Relaxed structures: P4/nmm BaZrN2(001) on P63/mmc YCuO2(11-20)

4 cells of BaZrN2(001) on 1 of YCuO2(11-20), with [110] along [1-100]; the film is strained by +3.5% and −3.6% in the plane and +0.5% along its normal. The learned potential PET-MAD placed the film on the substrate, for up to three pairs of terminations. DFT then relaxed up to 6 Å on each side of the interface, with the rest of the substrate held and the rest of the film rigid, and the same atoms of each slab alone.

The interface (24 Ba, 22 Cu, 48 N, 44 O, 22 Y and 24 Zr atoms), relaxed in r2SCAN+rVV10:
184
Lattice="6.0948 0 0 0 11.3472 0 0 0 56" pbc="T T F"
O 4.213 1.042 6.738
O 4.219 4.618 6.748
O 1.883 6.714 6.74
Cu 4.247 2.83 6.844
Y 6.092 5.678 6.804
Cu 1.859 8.502 6.847
O 1.874 10.29 6.751
Y 6.092 11.343 6.807
Y 3.046 0 8.306
Y 3.046 5.668 8.307
O 0.992 1.038 8.404
Cu 0.941 2.838 8.445
O 0.99 4.637 8.405
O 5.099 6.71 8.406
Cu 5.145 8.509 8.449
O 5.1 10.308 8.409
Cu 4.072 2.836 10.138
Cu 2.027 8.509 10.137
Y 0 0.001 10.198
O 4.061 1.022 10.153
O 4.062 4.65 10.156
Y 6.094 5.674 10.198
O 2.033 6.694 10.152
O 2.033 10.323 10.154
Y 3.047 0 11.916
O 1.016 1.024 11.916
Cu 1.016 2.837 11.916
O 1.016 4.649 11.916
Y 3.047 5.674 11.916
O 5.079 6.698 11.916
Cu 5.079 8.51 11.916
O 5.079 10.323 11.916
Y 0 0 13.675
O 4.063 1.024 13.675
Cu 4.063 2.837 13.675
O 4.063 4.649 13.675
Y 0 5.674 13.675
O 2.032 6.698 13.675
Cu 2.032 8.51 13.675
O 2.032 10.323 13.675
Y 3.047 0 15.434
O 1.016 1.024 15.434
Cu 1.016 2.837 15.434
O 1.016 4.649 15.434
Y 3.047 5.674 15.434
O 5.079 6.698 15.434
Cu 5.079 8.51 15.434
O 5.079 10.323 15.434
Y 0 0 17.194
O 4.063 1.024 17.194
Cu 4.063 2.837 17.194
O 4.063 4.649 17.194
Y 0 5.674 17.194
O 2.032 6.698 17.194
Cu 2.032 8.51 17.194
O 2.032 10.323 17.194
Y 3.047 0 18.953
O 1.016 1.024 18.953
Cu 1.016 2.837 18.953
O 1.016 4.649 18.953
Y 3.047 5.674 18.953
O 5.079 6.698 18.953
Cu 5.079 8.51 18.953
O 5.079 10.323 18.953
O 4.075 1.026 20.702
Cu 4.077 2.836 20.716
O 4.073 4.646 20.701
Y 0 5.675 20.7
O 2.024 6.7 20.703
Cu 2.028 8.509 20.733
O 2.025 10.319 20.702
Y 0.002 11.344 20.7
O 1.01 1.042 22.483
Cu 1.004 2.831 22.49
O 1.01 4.621 22.476
Y 3.047 5.671 22.493
O 5.09 6.713 22.492
Cu 5.072 8.505 22.5
O 5.09 10.296 22.485
Y 3.051 11.346 22.493
Cu 2.156 8.503 24.044
O 4.147 1.026 24.125
Cu 4.001 2.83 24.128
O 4.137 4.634 24.122
O 1.945 6.702 24.123
O 1.955 10.305 24.119
Y 0.001 5.651 24.168
Y 0.004 11.343 24.168
Ba 3.075 5.66 26.326
Ba 3.078 11.335 26.326
Ba 0.009 2.822 26.545
N 6.085 5.666 26.547
Ba 0.28 8.495 26.489
N 6.087 11.323 26.547
N 2.768 2.824 26.717
N 3.033 8.497 26.739
Zr 2.962 2.822 28.64
Zr 6.073 5.664 28.598
Zr 6.074 11.327 28.598
Zr 3.08 8.496 28.663
N 4.543 1.395 29.31
N 4.543 4.25 29.311
N 1.501 7.07 29.34
N 1.501 9.922 29.342
N 1.454 1.393 29.394
N 1.453 4.252 29.394
N 4.589 7.058 29.396
N 4.59 9.933 29.397
Zr 6.041 2.822 30.1
Zr 3.022 5.657 30.09
Zr 6.094 8.496 30.103
Zr 3.023 11.335 30.09
N 6.068 2.821 32.084
N 3.021 5.658 32.084
N 6.068 8.495 32.084
N 3.021 11.332 32.084
Ba 3.02 2.823 32.278
Ba 6.067 5.66 32.278
Ba 3.02 8.496 32.278
Ba 6.067 11.333 32.278
Ba 6.066 2.822 34.832
Ba 3.018 5.659 34.832
Ba 6.066 8.496 34.832
Ba 3.018 11.333 34.832
N 3.019 2.82 35.025
N 6.066 5.657 35.025
N 3.019 8.494 35.025
N 6.066 11.331 35.025
Zr 3.018 2.821 37.02
Zr 6.065 5.657 37.02
Zr 3.018 8.494 37.02
Zr 6.065 11.331 37.02
N 1.495 1.403 37.76
N 4.542 1.403 37.757
N 1.495 4.24 37.757
N 4.542 4.24 37.76
N 1.495 7.077 37.76
N 4.542 7.077 37.757
N 1.495 9.913 37.757
N 4.542 9.914 37.76
Zr 6.066 2.822 38.497
Zr 3.019 5.659 38.497
Zr 6.066 8.495 38.497
Zr 3.019 11.332 38.497
N 6.068 2.821 40.492
N 3.021 5.658 40.492
N 6.068 8.495 40.492
N 3.021 11.332 40.492
Ba 3.02 2.823 40.685
Ba 6.067 5.66 40.685
Ba 3.02 8.496 40.685
Ba 6.067 11.333 40.685
Ba 6.066 2.822 43.239
Ba 3.018 5.659 43.239
Ba 6.066 8.496 43.239
Ba 3.018 11.333 43.239
N 3.019 2.82 43.432
N 6.066 5.657 43.432
N 3.019 8.494 43.432
N 6.066 11.331 43.432
Zr 3.02 2.819 45.424
Zr 6.067 5.656 45.424
Zr 3.02 8.493 45.424
Zr 6.067 11.33 45.424
N 1.497 1.4 46.147
N 4.544 1.397 46.148
N 1.497 4.234 46.148
N 4.544 4.237 46.147
N 1.497 7.074 46.147
N 4.544 7.071 46.148
N 1.497 9.908 46.148
N 4.544 9.911 46.147
Zr 6.067 2.819 46.888
Zr 3.02 5.656 46.888
Zr 6.067 8.492 46.888
Zr 3.02 11.329 46.888
N 6.068 2.812 48.866
N 3.02 5.649 48.866
N 6.068 8.485 48.866
N 3.02 11.322 48.866
Ba 3.029 2.823 49.231
Ba 6.077 5.659 49.231
Ba 3.029 8.496 49.231
Ba 6.077 11.333 49.231

The strained slab of P4/nmm BaZrN2(001) alone (24 Ba, 48 N and 24 Zr atoms), relaxed in r2SCAN+rVV10:
96
Lattice="6.0948 0 0 0 11.3472 0 0 0 36" pbc="T T F"
Ba 0.219 2.824 6.617
Ba 3.266 5.66 6.617
Ba 0.219 8.497 6.617
Ba 3.266 11.334 6.617
N 2.943 2.824 6.904
N 5.991 5.661 6.904
N 2.943 8.498 6.904
N 5.991 11.335 6.904
Zr 3.035 2.824 8.88
Zr 6.083 5.661 8.88
Zr 3.035 8.498 8.88
Zr 6.083 11.334 8.88
N 1.5 1.411 9.617
N 4.548 1.4 9.617
N 1.5 4.237 9.617
N 4.548 4.248 9.617
N 1.5 7.084 9.617
N 4.548 7.074 9.617
N 1.5 9.911 9.617
N 4.548 9.921 9.617
Zr 6.069 2.824 10.349
Zr 3.022 5.661 10.349
Zr 6.069 8.498 10.349
Zr 3.022 11.335 10.349
N 6.065 2.824 12.338
N 3.017 5.661 12.338
N 6.065 8.498 12.338
N 3.017 11.334 12.338
Ba 3.017 2.825 12.531
Ba 6.064 5.662 12.531
Ba 3.017 8.499 12.531
Ba 6.064 11.335 12.531
Ba 6.063 2.825 15.086
Ba 3.015 5.662 15.086
Ba 6.063 8.498 15.086
Ba 3.015 11.335 15.086
N 3.016 2.823 15.279
N 6.063 5.66 15.279
N 3.016 8.496 15.279
N 6.063 11.333 15.279
Zr 3.015 2.823 17.274
Zr 6.062 5.66 17.274
Zr 3.015 8.497 17.274
Zr 6.062 11.333 17.274
N 1.491 1.406 18.014
N 4.539 1.405 18.011
N 1.492 4.242 18.011
N 4.539 4.242 18.014
N 1.491 7.079 18.014
N 4.539 7.079 18.011
N 1.492 9.916 18.011
N 4.539 9.916 18.014
Zr 6.063 2.824 18.751
Zr 3.015 5.661 18.751
Zr 6.063 8.498 18.751
Zr 3.015 11.335 18.751
N 6.065 2.824 20.745
N 3.017 5.661 20.745
N 6.065 8.498 20.745
N 3.017 11.334 20.745
Ba 3.017 2.825 20.939
Ba 6.064 5.662 20.939
Ba 3.017 8.499 20.939
Ba 6.064 11.335 20.939
Ba 6.063 2.825 23.493
Ba 3.015 5.662 23.493
Ba 6.063 8.498 23.493
Ba 3.015 11.335 23.493
N 3.016 2.823 23.686
N 6.063 5.66 23.686
N 3.016 8.496 23.686
N 6.063 11.333 23.686
Zr 3.017 2.822 25.678
Zr 6.064 5.659 25.678
Zr 3.017 8.495 25.678
Zr 6.064 11.332 25.678
N 1.494 1.403 26.401
N 4.541 1.4 26.401
N 1.494 4.237 26.401
N 4.541 4.24 26.401
N 1.494 7.076 26.401
N 4.541 7.073 26.401
N 1.494 9.91 26.401
N 4.541 9.913 26.401
Zr 6.064 2.821 27.141
Zr 3.017 5.658 27.141
Zr 6.064 8.495 27.141
Zr 3.017 11.332 27.141
N 6.065 2.814 29.12
N 3.017 5.651 29.12
N 6.065 8.488 29.12
N 3.017 11.325 29.12
Ba 3.026 2.825 29.485
Ba 6.074 5.662 29.485
Ba 3.026 8.499 29.485
Ba 6.074 11.335 29.485
